Relaxed structures: P42/mnm RuO2(100) on P63/mcm Zr5Si3(10-10)

3 cells of RuO2(100) on 1 of Zr5Si3(10-10), with [01-1] along [0001]; the film is strained by +4.5% and +1.8% in the plane and −4.5% along its normal. The learned potential PET-MAD placed the film on the substrate, for up to three pairs of terminations. DFT then relaxed up to 6 Å on each side of the interface, with the rest of the substrate held and the rest of the film rigid, and the same atoms of each slab alone.

The interface (36 O, 18 Ru, 12 Si and 20 Zr atoms), relaxed in r2SCAN+rVV10:
86
Lattice="5.5519 0 0 0 7.9853 0 0 0 38.4" pbc="T T F"
Zr 4.162 2.934 6.61
Zr 1.386 5.057 6.609
Zr 0.003 0.003 7.041
Zr 2.774 0.003 7.038
Si 1.391 2.45 7.319
Si 4.166 5.539 7.316
Si 4.165 1.529 8.966
Si 1.39 6.458 8.965
Zr 0 3.994 9.303
Zr 2.776 3.995 9.302
Zr 1.387 1.022 9.883
Zr 4.162 6.963 9.881
Zr 4.164 2.027 11.625
Si 1.388 3.107 11.625
Si 4.164 4.878 11.625
Zr 1.388 5.958 11.625
Zr 1.388 1.014 13.381
Zr 4.164 6.972 13.381
Zr 2.764 3.956 13.915
Zr 5.541 4.049 14.004
Si 4.137 1.555 14.343
Si 1.563 6.402 14.369
Si 3.913 5.651 15.742
Si 1.412 2.358 15.787
Zr 5.529 7.852 16.068
Zr 2.737 0.037 16.549
Zr 4.165 3.108 16.798
Zr 1.323 4.907 16.936
O 2.748 3.975 18.219
O 5.337 4.163 18.209
Si 4.997 1.016 18.27
O 2.248 0.129 18.729
Si 0.869 7.075 18.684
Zr 2.245 2.228 19.296
Zr 3.941 5.279 19.498
Ru 5.217 2.728 19.772
Ru 3.903 0.419 20.164
Ru 1.372 5.718 20.481
O 1.476 3.737 20.555
O 3.241 6.645 20.901
O 5.229 1.353 21.178
O 4.153 4.17 21.174
O 2.39 1.437 21.269
O 0.584 6.91 21.662
Ru 2.657 3.263 22.312
Ru 4.544 5.949 22.381
Ru 0.859 0.631 22.469
O 1.108 2.468 23.221
O 2.929 5.089 23.171
O 4.787 7.752 23.297
O 3.866 2.481 23.586
O 0.194 5.1 23.617
O 2.061 7.781 23.65
Ru 3.621 0.668 24.508
Ru 5.468 3.325 24.478
Ru 1.786 5.963 24.489
O 5.222 1.511 25.366
O 1.521 4.173 25.366
O 3.372 6.834 25.366
O 2.445 1.516 25.748
O 4.296 4.178 25.748
O 0.595 6.84 25.748
Ru 0.853 0.646 26.627
Ru 2.704 3.307 26.627
Ru 4.554 5.969 26.627
O 1.106 2.456 27.487
O 2.957 5.117 27.487
O 4.807 7.779 27.487
O 3.88 2.455 27.911
O 0.178 5.117 27.911
O 2.029 7.779 27.911
Ru 3.635 0.643 28.771
Ru 5.485 3.305 28.771
Ru 1.784 5.967 28.771
O 5.231 1.498 29.64
O 1.529 4.16 29.64
O 3.38 6.822 29.64
O 2.494 1.464 30.084
O 4.344 4.126 30.084
O 0.643 6.788 30.084
Ru 0.787 0.693 30.927
Ru 2.638 3.355 30.927
Ru 4.489 6.017 30.927
O 1.27 2.334 31.822
O 3.121 4.996 31.822
O 4.971 7.658 31.822

The strained slab of P42/mnm RuO2(100) alone (36 O and 18 Ru atoms), relaxed in r2SCAN+rVV10:
54
Lattice="5.5519 0 0 0 7.9853 0 0 0 25.6" pbc="T T F"
O 4.358 1.889 6.549
O 0.657 4.55 6.548
O 2.508 7.212 6.548
Ru 3.881 0.244 7.441
Ru 0.18 2.906 7.441
Ru 2.03 5.567 7.441
O 0.041 1.008 8.281
O 1.891 3.67 8.28
O 3.742 6.332 8.28
O 2.774 1.049 8.739
O 4.625 3.711 8.739
O 0.923 6.373 8.739
Ru 1.175 0.193 9.591
Ru 3.026 2.854 9.591
Ru 4.876 5.516 9.591
O 1.414 2.009 10.455
O 3.265 4.671 10.455
O 5.115 7.332 10.455
O 4.191 2.009 10.873
O 0.49 4.671 10.873
O 2.341 7.333 10.873
Ru 3.94 0.202 11.741
Ru 0.238 2.863 11.741
Ru 2.089 5.525 11.741
O 5.539 1.055 12.606
O 1.838 3.717 12.606
O 3.689 6.378 12.606
O 2.762 1.06 12.988
O 4.613 3.722 12.988
O 0.912 6.384 12.988
Ru 1.17 0.19 13.867
Ru 3.021 2.852 13.867
Ru 4.872 5.513 13.867
O 1.423 2 14.727
O 3.274 4.661 14.727
O 5.124 7.323 14.727
O 4.197 1.999 15.152
O 0.495 4.661 15.152
O 2.346 7.323 15.152
Ru 3.951 0.187 16.011
Ru 0.25 2.849 16.011
Ru 2.101 5.511 16.011
O 5.548 1.043 16.88
O 1.846 3.704 16.88
O 3.697 6.366 16.88
O 2.811 1.008 17.325
O 4.661 3.67 17.325
O 0.96 6.332 17.325
Ru 1.104 0.237 18.168
Ru 2.955 2.899 18.168
Ru 4.806 5.561 18.168
O 1.587 1.878 19.063
O 3.438 4.54 19.063
O 5.288 7.202 19.063

The interface (36 O, 18 Ru, 12 Si and 20 Zr atoms), relaxed in r2SCAN+rVV10:
86
Lattice="5.5519 0 0 0 7.9853 0 0 0 40.32" pbc="T T F"
Si 4.166 0.907 7.386
Zr 1.386 1.825 7.388
Zr 4.159 6.162 7.386
Si 1.383 7.08 7.383
Zr 4.164 2.984 9.042
Zr 1.388 5.001 9.042
Zr 0.001 0 9.659
Zr 2.776 0.001 9.657
Si 1.389 2.439 9.981
Si 4.163 5.546 9.981
Si 4.165 1.565 11.538
Si 1.39 6.419 11.537
Zr 0.001 3.993 11.911
Zr 2.776 3.994 11.911
Zr 1.388 1.014 12.464
Zr 4.164 6.972 12.464
Zr 4.164 2.027 14.22
Si 1.388 3.107 14.22
Si 4.164 4.878 14.22
Zr 1.388 5.958 14.22
Zr 1.416 0.978 15.922
Zr 4.148 6.991 15.941
Zr 5.535 3.984 16.535
Zr 2.757 3.945 16.585
Si 4.261 1.573 16.885
Si 1.344 6.421 16.854
Si 1.169 2.252 18.376
Si 4.238 5.669 18.364
Zr 2.812 0.058 18.689
Zr 1.306 4.943 19.3
Zr 4.112 3.072 19.468
Zr 0.075 7.836 19.623
O 1.804 6.814 20.14
O 3.884 1.099 20.257
O 0.034 3.913 20.596
Ru 0.154 1.937 21.182
Ru 3.631 7.099 21.182
Ru 2.028 4.38 21.587
O 5.54 7.891 21.787
O 1.918 2.53 21.911
O 3.642 5.299 22.069
O 2.717 0.027 22.634
O 4.566 2.64 22.644
O 0.83 5.443 22.63
Ru 1.072 7.206 23.429
Ru 2.963 1.817 23.459
Ru 4.788 4.528 23.462
O 1.28 1.035 24.258
O 3.15 3.68 24.283
O 4.99 6.372 24.275
O 0.391 3.687 24.72
O 2.211 6.368 24.731
O 4.089 1.022 24.752
Ru 0.135 1.882 25.577
Ru 1.985 4.548 25.576
Ru 3.834 7.2 25.579
O 5.434 0.071 26.449
O 1.733 2.733 26.449
O 3.583 5.395 26.449
O 2.657 0.077 26.831
O 4.508 2.739 26.831
O 0.806 5.4 26.831
Ru 2.916 1.868 27.71
Ru 4.766 4.53 27.71
Ru 1.065 7.192 27.71
O 1.317 1.016 28.57
O 3.168 3.678 28.57
O 5.019 6.34 28.57
O 4.091 1.016 28.994
O 0.39 3.678 28.994
O 2.241 6.339 28.994
Ru 0.145 1.866 29.854
Ru 1.996 4.527 29.854
Ru 3.846 7.189 29.854
O 5.442 0.059 30.723
O 1.741 2.721 30.723
O 3.592 5.383 30.723
O 2.705 0.025 31.168
O 4.556 2.687 31.168
O 0.855 5.349 31.168
Ru 2.849 1.916 32.011
Ru 4.7 4.577 32.011
Ru 0.999 7.239 32.011
O 1.482 0.895 32.906
O 3.332 3.557 32.906
O 5.183 6.219 32.906

The interface (36 O, 18 Ru, 12 Si and 20 Zr atoms), relaxed in r2SCAN+rVV10:
86
Lattice="5.5519 0 0 0 7.9853 0 0 0 40.32" pbc="T T F"
Si 1.388 2.424 7.35
Si 4.164 5.566 7.355
Zr 0.004 0.004 7.708
Zr 2.769 0.005 7.712
Zr 4.163 2.988 8.193
Zr 1.382 5.007 8.187
Si 4.164 0.918 9.967
Zr 1.387 1.976 10.026
Zr 4.162 6.011 10.027
Si 1.386 7.067 9.966
Zr 4.16 2.982 11.742
Zr 1.387 5.004 11.742
Zr 0 0 12.291
Zr 2.776 0 12.291
Si 1.388 2.439 12.676
Si 4.164 5.546 12.676
Si 4.164 1.554 14.21
Si 1.388 6.432 14.21
Zr 0 3.993 14.596
Zr 2.776 3.993 14.596
Zr 1.363 1.005 15.119
Zr 4.171 6.991 15.148
Zr 4.127 1.994 16.908
Si 1.265 3.092 16.861
Si 4.28 4.893 16.886
Zr 1.424 5.966 16.873
Zr 1.387 0.992 18.658
Zr 4.207 6.864 18.903
Zr 2.767 3.957 18.972
Si 1.413 6.342 19.45
Si 4.146 1.585 19.614
Zr 0.048 3.944 19.725
O 5.268 0.384 20.142
O 1.582 2.564 20.19
O 3.868 5.243 20.252
Ru 1.669 0.655 21.331
Ru 3.526 3.234 21.33
Ru 5.488 6.151 21.318
O 5.353 4.112 21.873
O 3.303 1.435 22.161
O 1.505 6.906 22.227
O 0.549 1.557 22.623
O 2.431 4.227 22.676
O 4.237 6.858 22.678
Ru 4.495 0.693 23.497
Ru 0.822 3.361 23.486
Ru 2.66 6.018 23.516
O 4.731 2.542 24.311
O 1.013 5.177 24.331
O 2.887 7.845 24.368
O 1.952 2.526 24.775
O 3.813 5.181 24.775
O 0.112 7.853 24.76
Ru 1.712 0.721 25.625
Ru 3.563 3.377 25.62
Ru 5.411 6.041 25.625
O 3.308 1.572 26.494
O 5.158 4.234 26.494
O 1.457 6.896 26.494
O 0.531 1.577 26.876
O 2.381 4.239 26.876
O 4.232 6.901 26.876
Ru 4.49 0.707 27.755
Ru 0.789 3.369 27.755
Ru 2.64 6.03 27.755
O 4.743 2.517 28.615
O 1.042 5.179 28.615
O 2.893 7.84 28.615
O 1.965 2.516 29.039
O 3.816 5.178 29.039
O 0.114 7.84 29.039
Ru 1.72 0.704 29.899
Ru 3.571 3.366 29.899
Ru 5.421 6.028 29.899
O 3.316 1.56 30.768
O 5.167 4.221 30.768
O 1.465 6.883 30.768
O 0.579 1.526 31.213
O 2.43 4.187 31.213
O 4.28 6.849 31.213
Ru 4.425 0.754 32.056
Ru 0.723 3.416 32.056
Ru 2.574 6.078 32.056
O 4.907 2.396 32.95
O 1.206 5.057 32.95
O 3.057 7.719 32.95
